Relaxed structures: RhPt3Sb8

Films of RhPt3Sb8 with (0001) faces were cut to different thicknesses. Each has the bulk's composition, and bare surfaces. Indices refer to the conventional cell of the ordered crystal (R-3). On the cubic axes of the simpler crystal in which Rh and Pt aren't told apart, (0001) is of the type {111}. The in-plane lattice was held at the bulk's, and all atoms relaxed.

RhPt3Sb8 (R-3), relaxed in PBEsol (VASP):
{"group": "R-3", "cell": {"a": 9.117, "c": 11.127}, "sites": [["Pt", "9e", 0, 0.5, 0], ["Rh", "3a", 0, 0, 0], ["Sb", "6c", 0, 0, 0.3738], ["Sb", "18f", 0.0007, 0.7541, 0.1223]]}

RhPt3Sb8 (R-3), relaxed in SOGGA (VASP):
{"group": "R-3", "cell": {"a": 9.079, "c": 11.065}, "sites": [["Pt", "9e", 0, 0.5, 0], ["Rh", "3a", 0, 0, 0], ["Sb", "6c", 0, 0, 0.3734], ["Sb", "18f", 0.001, 0.7542, 0.1221]]}

The (0001) surface of RhPt3Sb8 (R-3), 3.7 Å film, relaxed in r2SCAN (VASP):
12
Lattice="9.1813 0 0 -4.5907 7.9513 0 0 0 15.7275" pbc="T T F"
Sb 0 2.699 6.947
Sb 4.591 2.65 6.946
Sb -2.253 6.602 6.947
Sb 2.253 6.602 6.947
Pt 2.295 1.325 7.864
Pt 6.886 1.325 7.864
Rh 0 5.301 7.864
Pt 4.591 5.301 7.864
Sb 0 0 8.781
Sb -2.253 4 8.781
Sb 2.253 4 8.781
Sb 0 7.903 8.781

The (0001) surface of RhPt3Sb8 (R-3), 3.7 Å film, relaxed in PBEsol (VASP):
12
Lattice="9.1179 0 0 -4.5589 7.8963 0 0 0 15.7275" pbc="T T F"
Sb 4.559 2.632 6.967
Sb 0 2.682 6.963
Sb -2.237 6.555 6.963
Sb 2.237 6.555 6.963
Pt 2.279 1.316 7.864
Pt 6.838 1.316 7.864
Rh 0 5.264 7.864
Pt 4.559 5.264 7.864
Sb 0 0 8.76
Sb -2.237 3.973 8.765
Sb 2.237 3.973 8.765
Sb 0 7.847 8.765

The (0001) surface of RhPt3Sb8 (R-3), 3.7 Å film, relaxed in SOGGA (VASP):
12
Lattice="9.08 0 0 -4.54 7.8635 0 0 0 15.7275" pbc="T T F"
Sb 4.54 2.621 6.971
Sb 0 2.669 6.966
Sb -2.228 6.529 6.966
Sb 2.228 6.529 6.966
Pt 2.27 1.311 7.864
Pt 6.81 1.311 7.864
Rh 0 5.242 7.864
Pt 4.54 5.242 7.864
Sb 0 0 8.757
Sb -2.228 3.956 8.761
Sb 2.228 3.956 8.761
Sb 0 7.815 8.761

The (0001) surface of RhPt3Sb8 (R-3), 7.4 Å film, relaxed in r2SCAN (VASP):
24
Lattice="9.1813 0 0 -4.5907 7.9513 0 0 0 19.4409" pbc="T T F"
Sb 0.42 2.862 6.749
Sb -2.322 6.156 6.749
Sb 1.902 6.884 6.749
Sb 4.591 2.65 7.285
Rh 0 5.301 7.768
Pt 2.323 1.299 7.915
Pt 6.895 1.362 7.915
Pt 4.554 5.29 7.915
Sb 0 0 8.27
Sb -1.102 3.373 9.241
Sb 2.221 5.31 9.241
Sb -1.119 7.219 9.241
Sb 5.709 0.732 10.2
Sb 2.37 2.641 10.2
Sb 5.693 4.578 10.2
Sb 0 0 11.171
Pt 0.037 2.661 11.526
Pt -2.304 6.589 11.526
Pt 2.268 6.652 11.526
Rh 4.591 2.65 11.673
Sb 0 5.301 12.156
Sb 2.689 1.067 12.692
Sb 6.913 1.795 12.692
Sb 4.17 5.089 12.692

The (0001) surface of RhPt3Sb8 (R-3), 7.4 Å film, relaxed in PBEsol (VASP):
24
Lattice="9.1179 0 0 -4.5589 7.8963 0 0 0 19.4409" pbc="T T F"
Sb 0.318 2.808 6.782
Sb -2.286 6.217 6.782
Sb 1.968 6.767 6.782
Sb 4.559 2.632 7.283
Rh 0 5.264 7.797
Pt 2.313 1.207 7.861
Pt 6.916 1.4 7.861
Pt 4.447 5.29 7.861
Sb 0 0 8.293
Sb -1.054 3.37 9.323
Sb 2.167 5.299 9.323
Sb -1.113 7.124 9.323
Sb 5.672 0.773 10.118
Sb 2.392 2.598 10.118
Sb 5.613 4.526 10.118
Sb 0 0 11.148
Pt 0.112 2.607 11.58
Rh 4.559 2.632 11.644
Pt -2.357 6.496 11.58
Pt 2.246 6.69 11.58
Sb 0 5.264 12.158
Sb 2.591 1.129 12.659
Sb 6.845 1.679 12.659
Sb 4.241 5.088 12.659

The (0001) surface of RhPt3Sb8 (R-3), 7.4 Å film, relaxed in SOGGA (VASP):
24
Lattice="9.08 0 0 -4.54 7.8635 0 0 0 19.4409" pbc="T T F"
Sb 0.286 2.786 6.8
Sb -2.27 6.223 6.8
Sb 1.984 6.718 6.8
Sb 4.54 2.621 7.306
Rh 0 5.242 7.814
Pt 2.301 1.174 7.853
Pt 6.913 1.406 7.853
Pt 4.406 5.284 7.853
Sb 0 0 8.305
Sb -1.037 3.366 9.352
Sb 2.144 5.283 9.352
Sb -1.107 7.078 9.352
Sb 5.647 0.785 10.089
Sb 2.396 2.581 10.089
Sb 5.577 4.498 10.089
Sb 0 0 11.136
Pt 0.134 2.58 11.588
Rh 4.54 2.621 11.627
Pt -2.373 6.457 11.588
Pt 2.239 6.69 11.588
Sb 0 5.242 12.134
Sb 2.556 1.145 12.641
Sb 6.81 1.641 12.641
Sb 4.254 5.077 12.641

The (0001) surface of RhPt3Sb8 (R-3), 11.1 Å film, relaxed in r2SCAN (VASP):
36
Lattice="9.1813 0 0 -4.5907 7.9513 0 0 0 23.1542" pbc="T T F"
Sb 0.291 2.828 6.774
Sb -2.287 6.285 6.774
Sb 1.996 6.789 6.774
Sb 4.591 2.65 7.251
Rh 0 5.301 7.812
Pt 2.296 1.271 7.853
Pt 6.933 1.353 7.853
Pt 4.543 5.328 7.853
Sb 0 0 8.273
Sb -1.17 3.384 9.258
Sb 2.245 5.246 9.258
Sb -1.075 7.272 9.258
Sb 5.768 0.758 10.163
Sb 2.363 2.577 10.163
Sb 5.641 4.617 10.163
Sb 0 0 11.112
Pt 0 2.65 11.577
Rh 4.591 2.65 11.577
Pt -2.295 6.626 11.577
Pt 2.295 6.626 11.577
Sb 0 5.301 12.042
Sb 3.541 0.684 12.992
Sb 6.819 2.724 12.992
Sb 3.413 4.543 12.992
Sb 6.936 0.055 13.896
Sb 1.17 1.917 13.896
Sb 5.666 5.98 13.896
Sb 0 5.301 14.881
Rh 0 0 15.342
Pt 2.248 3.948 15.301
Pt -2.296 4.03 15.301
Pt 0.048 7.924 15.301
Sb 4.591 2.65 15.903
Sb -0.291 2.473 16.38
Sb 2.595 6.463 16.38
Sb -2.304 6.967 16.38

The (0001) surface of RhPt3Sb8 (R-3), 11.1 Å film, relaxed in PBEsol (VASP):
36
Lattice="9.1179 0 0 -4.5589 7.8963 0 0 0 23.1542" pbc="T T F"
Sb 0.281 2.803 6.804
Sb -2.272 6.251 6.804
Sb 1.991 6.738 6.804
Sb 4.559 2.632 7.293
Pt 2.29 1.238 7.845
Pt 6.9 1.364 7.845
Rh 0 5.264 7.825
Pt 4.486 5.294 7.845
Sb 0 0 8.302
Sb -1.169 3.382 9.283
Sb 2.215 5.193 9.283
Sb -1.046 7.218 9.283
Sb 5.765 0.775 10.171
Sb 2.348 2.516 10.171
Sb 5.564 4.605 10.171
Sb 0 0 11.136
Pt 0 2.632 11.577
Rh 4.559 2.632 11.577
Pt -2.279 6.58 11.577
Pt 2.279 6.58 11.577
Sb 0 5.264 12.018
Sb 3.554 0.659 12.983
Sb 6.77 2.748 12.983
Sb 3.353 4.489 12.983
Sb 6.903 0.071 13.871
Sb 1.169 1.883 13.871
Sb 5.605 5.943 13.871
Sb 0 5.264 14.852
Rh 0 0 15.329
Pt 2.218 3.9 15.309
Pt -2.29 4.026 15.309
Pt 0.073 7.867 15.309
Sb 4.559 2.632 15.861
Sb -0.281 2.461 16.35
Sb 2.568 6.422 16.35
Sb -2.287 6.909 16.35

The (0001) surface of RhPt3Sb8 (R-3), 11.1 Å film, relaxed in SOGGA (VASP):
36
Lattice="9.08 0 0 -4.54 7.8635 0 0 0 23.1542" pbc="T T F"
Sb 0.27 2.78 6.83
Sb -2.268 6.24 6.83
Sb 1.998 6.707 6.83
Sb 4.54 2.621 7.329
Rh 0 5.242 7.842
Pt 2.281 1.22 7.854
Pt 6.883 1.366 7.854
Pt 4.456 5.278 7.854
Sb 0 0 8.335
Sb -1.168 3.378 9.299
Sb 2.199 5.163 9.299
Sb -1.03 7.187 9.299
Sb 5.755 0.778 10.177
Sb 2.337 2.491 10.177
Sb 5.529 4.594 10.177
Sb 0 0 11.154
Pt 0 2.621 11.577
Rh 4.54 2.621 11.577
Pt -2.27 6.553 11.577
Pt 2.27 6.553 11.577
Sb 0 5.242 12
Sb 3.551 0.648 12.977
Sb 6.743 2.752 12.977
Sb 3.326 4.464 12.977
Sb 6.881 0.08 13.856
Sb 1.168 1.865 13.856
Sb 5.57 5.919 13.856
Sb 0 5.242 14.819
Rh 0 0 15.312
Pt 2.197 3.877 15.3
Pt -2.281 4.022 15.3
Pt 0.084 7.828 15.3
Sb 4.54 2.621 15.825
Sb -0.27 2.463 16.324
Sb 2.542 6.399 16.324
Sb -2.272 6.866 16.324
